Relaxed structures from a DFT study of the gas-phase silylation Rh(CH2CHCH2)3 + Si2H6 → Rh(CH2CHCH2)2(SiH3) + SiH3CH2CHCH2

They can include metastable forms and fragments. Learned potentials proposed many of the starting structures.

A free molecule (6 C, 13 H, 1 Rh and 1 Si atoms, singlet), relaxed in ωB97X-D3(BJ):
21
pbc="F F F"
Rh 0.239 -0.006 0.071
C 1.551 -1.725 0.394
H 2.448 -1.355 -0.118
H 1.711 -2.154 1.386
C 0.424 -2.095 -0.353
H -0.338 -2.732 0.108
C 0.083 -1.376 -1.543
H -0.833 -1.663 -2.068
H 0.88 -1.021 -2.208
C -0.202 2.034 -0.316
H 0.601 2.305 -1.013
H -1.177 2.45 -0.586
C 0.097 1.878 1.075
H -0.723 1.96 1.797
C 1.305 1.289 1.474
H 2.216 1.461 0.887
H 1.455 1.011 2.519
Si -2.003 -0.042 -0.343
H -2.524 -1.429 -0.145
H -2.71 0.811 0.661
H -2.502 0.398 -1.679

The products' complex (9 C, 21 H, 1 Rh and 2 Si atoms, singlet), relaxed in ωB97X-D3(BJ):
33
pbc="F F F"
Rh -0.297 -0.104 -0.636
C 0.606 1.048 2.38
H 0.205 1.557 3.277
H 1.486 1.643 2.09
C -0.47 1.104 1.313
H -0.683 2.113 0.943
C -1.488 0.164 1.22
H -2.482 0.447 0.872
H -1.457 -0.735 1.838
C 0.705 -1.292 -2.106
H -0.056 -1.76 -2.738
H 1.551 -0.87 -2.656
C 0.942 -1.841 -0.808
H 1.923 -1.763 -0.33
C -0.188 -2.235 -0.068
H -0.069 -2.514 0.981
H -1.047 -2.677 -0.58
C -2.282 -0.293 -1.868
H -3.2 -0.679 -1.415
H -1.915 -0.823 -2.748
C -1.903 1.026 -1.621
H -2.495 1.617 -0.913
C -0.622 1.541 -2
H -0.189 1.244 -2.959
H -0.398 2.572 -1.709
Si 1.69 1.119 -0.556
H 1.591 2.543 -0.114
H 2.363 1.183 -1.889
H 2.719 0.514 0.346
Si 1.23 -0.621 2.966
H 0.118 -1.475 3.467
H 2.159 -0.377 4.102
H 1.957 -1.378 1.922
